Relaxed structures: Im-3m Li(100) on Pm-3m NbRh3(100)

5 cells of Li(100) on 4 of NbRh3(100), with [012] along [010]; the film is strained by −0.6% and −0.6% in the plane and +1.2% along its normal. The learned potential PET-MAD placed the film on the substrate, for up to three pairs of terminations. DFT then relaxed up to 6 Å on each side of the interface, with the rest of the substrate held and the rest of the film rigid, and the same atoms of each slab alone.

The interface (Li35Nb12Rh36), relaxed in r2SCAN+rVV10:
83
Lattice="7.7194 0 0 0 7.7194 0 0 0 34.56" pbc="T T F"
Rh 1.93 1.93 6.734
Rh 5.79 1.93 6.734
Rh 1.93 5.789 6.734
Rh 5.79 5.789 6.734
Nb 0.002 3.859 6.781
Nb 3.862 3.859 6.781
Nb 0.002 7.718 6.781
Nb 3.862 7.718 6.781
Rh 1.928 0 8.594
Rh 5.788 0 8.594
Rh -0.001 1.928 8.593
Rh 3.859 1.928 8.593
Rh 1.928 3.86 8.594
Rh 5.788 3.86 8.594
Rh -0.001 5.788 8.593
Rh 3.859 5.788 8.593
Rh 1.93 1.93 10.543
Rh 5.79 1.93 10.543
Rh 1.93 5.789 10.543
Rh 5.79 5.789 10.543
Nb -0.001 0.001 10.581
Nb 3.859 0.001 10.581
Nb -0.001 3.86 10.581
Nb 3.859 3.86 10.581
Rh 1.93 0.001 12.446
Rh 5.789 0.002 12.444
Rh 3.863 1.929 12.444
Rh 7.716 1.929 12.45
Rh 1.93 3.858 12.446
Rh 3.861 5.791 12.447
Rh 7.717 5.791 12.447
Rh 5.788 3.858 12.452
Rh 1.935 1.929 14.391
Rh 5.785 1.917 14.416
Rh 1.928 5.788 14.39
Rh 5.797 5.799 14.4
Nb 3.869 0.015 14.49
Nb 7.707 0.003 14.471
Nb 0 3.861 14.455
Nb 3.855 3.851 14.48
Rh 0.023 1.94 16.238
Rh 1.907 3.869 16.236
Rh 5.797 3.871 16.221
Rh 0.017 5.787 16.244
Rh 3.848 5.791 16.217
Rh 1.913 7.712 16.227
Rh 3.837 1.941 16.256
Rh 5.802 7.702 16.268
Li 5.823 1.958 17.918
Li 3.831 3.908 17.894
Li 3.825 7.711 17.863
Li 0.035 0.004 17.999
Li 7.709 3.887 18.026
Li 5.796 5.702 18.046
Li 1.893 1.92 18.144
Li 1.977 5.772 18.207
Li 4.147 2.204 20.004
Li 5.545 7.567 19.989
Li 7.094 2.139 20.587
Li 2.634 7.651 20.702
Li 1.821 3.656 20.755
Li 0.061 6.099 20.796
Li 4.713 4.885 20.863
Li 0.854 0.993 22.79
Li 3.942 2.537 22.79
Li 7.03 4.081 22.79
Li 2.398 5.625 22.79
Li 5.486 7.168 22.79
Li 3.168 0.224 24.494
Li 6.256 1.768 24.494
Li 1.624 3.312 24.494
Li 4.712 4.856 24.494
Li 0.08 6.4 24.494
Li 0.852 1.002 26.195
Li 3.939 2.546 26.195
Li 7.027 4.09 26.195
Li 2.396 5.634 26.195
Li 5.483 7.178 26.195
Li 3.164 0.232 28.064
Li 6.252 1.776 28.064
Li 1.62 3.32 28.064
Li 4.708 4.864 28.064
Li 0.076 6.408 28.064

The strained slab of Im-3m Li(100) alone (Li35), relaxed in r2SCAN+rVV10:
35
Lattice="7.7194 0 0 0 7.7194 0 0 0 24" pbc="T T F"
Li 3.198 0.241 6.476
Li 6.286 1.785 6.477
Li 1.654 3.328 6.477
Li 4.742 4.873 6.478
Li 0.109 6.417 6.476
Li 0.883 1.01 8.473
Li 3.97 2.554 8.474
Li 7.059 4.099 8.474
Li 2.426 5.643 8.474
Li 5.514 7.187 8.474
Li 3.199 0.236 10.321
Li 6.287 1.781 10.32
Li 1.655 3.324 10.32
Li 4.743 4.868 10.32
Li 0.111 6.412 10.321
Li 0.884 1.007 11.998
Li 3.972 2.55 11.998
Li 7.06 4.094 11.998
Li 2.428 5.638 11.998
Li 5.516 7.182 11.998
Li 3.198 0.238 13.702
Li 6.285 1.782 13.702
Li 1.654 3.326 13.702
Li 4.742 4.87 13.702
Li 0.11 6.413 13.702
Li 0.881 1.016 15.404
Li 3.969 2.56 15.404
Li 7.057 4.104 15.404
Li 2.425 5.647 15.404
Li 5.513 7.191 15.404
Li 3.194 0.246 17.273
Li 6.281 1.79 17.273
Li 1.65 3.333 17.273
Li 4.737 4.877 17.273
Li 0.106 6.421 17.273

The interface (Li35Nb12Rh36), relaxed in r2SCAN+rVV10:
83
Lattice="7.7194 0 0 0 7.7194 0 0 0 34.56" pbc="T T F"
Rh 0.002 1.93 6.537
Rh 3.862 1.93 6.537
Rh 1.933 3.857 6.537
Rh 5.792 3.857 6.537
Rh 0.002 5.789 6.537
Rh 3.862 5.789 6.537
Rh 1.933 7.717 6.537
Rh 5.792 7.717 6.537
Nb 0 0 8.294
Nb 3.86 0 8.294
Rh 1.93 1.929 8.335
Rh 5.79 1.929 8.335
Nb 0 3.859 8.294
Nb 3.86 3.859 8.294
Rh 1.93 5.788 8.335
Rh 5.79 5.788 8.335
Rh 1.929 -0.001 10.271
Rh 5.789 -0.001 10.271
Rh 0.001 1.929 10.27
Rh 3.86 1.929 10.27
Rh 1.929 3.859 10.271
Rh 5.789 3.859 10.271
Rh 0.001 5.788 10.27
Rh 3.86 5.788 10.27
Nb 3.859 0 12.15
Nb 7.718 0.002 12.155
Rh 1.928 1.931 12.184
Rh 5.79 1.931 12.18
Nb 3.86 3.858 12.154
Nb 7.718 3.857 12.152
Rh 1.928 5.788 12.179
Rh 5.791 5.787 12.182
Rh 1.929 -0.001 14.124
Rh 5.786 0.002 14.127
Rh 3.863 1.926 14.127
Rh 7.712 1.93 14.139
Rh 1.925 3.862 14.132
Rh 5.791 3.855 14.138
Rh 3.858 5.793 14.124
Rh 7.718 5.789 14.13
Nb 0.006 3.874 15.901
Nb 3.855 3.864 15.876
Nb 0.004 7.704 15.89
Nb 3.858 7.708 15.901
Rh 1.934 1.925 16.101
Rh 1.937 5.802 16.137
Rh 5.781 5.799 16.121
Rh 5.772 1.916 16.153
Li 0.012 1.921 18.036
Li 3.769 1.925 18.1
Li 1.948 3.862 18.109
Li 5.787 3.932 18.051
Li 1.933 0.06 18.224
Li 0.023 5.797 18.208
Li 3.797 5.764 18.24
Li 5.806 7.634 18.189
Li 5.635 2.131 20.043
Li 0.272 3.516 20.301
Li 5.742 5.174 20.735
Li 0.22 0.654 20.789
Li 1.736 5.902 20.823
Li 3.034 3.013 20.982
Li 4.156 7.667 20.956
Li 2.194 0.691 22.929
Li 5.281 2.235 22.929
Li 0.65 3.778 22.929
Li 3.738 5.322 22.929
Li 6.825 6.866 22.929
Li 7.595 1.466 24.633
Li 2.963 3.01 24.633
Li 6.051 4.554 24.633
Li 1.42 6.098 24.633
Li 4.507 7.641 24.633
Li 2.191 0.7 26.335
Li 5.279 2.244 26.335
Li 0.647 3.788 26.335
Li 3.735 5.332 26.335
Li 6.823 6.875 26.335
Li 7.591 1.474 28.204
Li 2.959 3.018 28.204
Li 6.047 4.561 28.204
Li 1.415 6.105 28.204
Li 4.503 7.649 28.204
